Orthorhombic Rb2Ag2SnSe4 from first principles

This crystal was derived from Rb2Ag2HfS4 (C222; itself a constructed crystal) by replacing S by Se, then replacing Hf by Sn.

How was it computed?
Structure relaxed by HSE06 in the program VASP. Relaxed separately: r2SCAN (VASP) and the machine-learned potential PET-MAD-S 1.6.

Computing times, on virtual CPUs of a shared Intel Xeon server
Method | k-points | One run
HSE06 (VASP) | 2×2×2 | 4.6 min on 2 CPUs
r2SCAN (VASP) | 4×4×4 | 3.1 min on 2 CPUs
revTPSS (VASP) | 4×4×4 | 7 min on 1 CPU
PBE0 (VASP) | 3×3×2 | 2.4 min on 8 CPUs
PET-MAD-S 1.6 | n/a | under 1 s on 1 CPU
One run is the wall time to compute the 9-atom cell from scratch, at fixed geometry with those k-points, plus any analysis of its bands, orbitals and charges, which differs between methods. Semilocal runs correct the energies, forces and stresses of HSE06 (VASP) for a coarse k-mesh, and a single run's time leaves them out.

Optical values are for the mean permittivity over polarisations, from direct transitions, broadened by 0.1 eV or more, and lack excitons, local fields and phonons. They have a k-mesh of their own (6×6×6), which can leave them a few per cent off. For HSE06 they come from its own bands, often on a coarser mesh. The onset of absorption is not the band gap. In tests on known crystals, it was typically 23% too low in PBEsol and 8% too low in r2SCAN, but 9% too high with the hybrid HSE06. In tests on transparent crystals, the index at 589 nm was typically 11% too high in PBEsol and 6% too high in r2SCAN, and 3 or 4% off with the hybrid HSE06. The HSE06 k-mesh is coarse, which can put its gap about 0.1 eV off.

Where are the atoms?
The crystal is orthorhombic (C222). Its primitive cell in extended XYZ format, in Å:
9
Lattice="3.2715 -6.9403 0 3.2715 6.9403 0 0 0 6.4894" pbc="T T T"
Se 4.727 -1.492 5.042
Se 1.816 1.492 5.042
Se 4.727 1.492 1.448
Se 1.816 -1.492 1.448
Rb 1.636 3.47 1.581
Rb 1.636 -3.47 4.909
Ag 0 0 0
Ag 3.271 0 3.245
Sn 3.271 0 0

What does the calculation predict?
Property | HSE06 | r2SCAN | PET-MAD-S 1.6
Band gap (eV) | 1.85 | 1.13 | n/a
Formation energy (eV/atom) | −0.717 | −0.719 | −0.724
Volume per atom (Å³) | 32.74 | 31.67 | 31.39
Onset of strong absorption (10 per μm), in eV | 3.48 | 2.89 | n/a
Reflectance at 589 nm (%) | 17.0 | 19.7 | n/a
Refractive index at 589 nm | 2.40 | 2.56 | n/a

In HSE06 the gap is direct; the valence edge is mainly Se p and Ag d; the conduction edge is mainly Se p, Se s and Sn s. PBE0 typically makes a semiconductor's gap 0.5 eV too wide. The hybrid PBE0 in the program VASP disagrees on the band gap, giving 2.44 eV. PBEsol in the program GPAW disagrees on the band gap, giving 0.54 eV.

What is known of its stability?
At 0 K, PET-MAD-S 1.6 finds no imaginary vibration in a supercell of 72 atoms.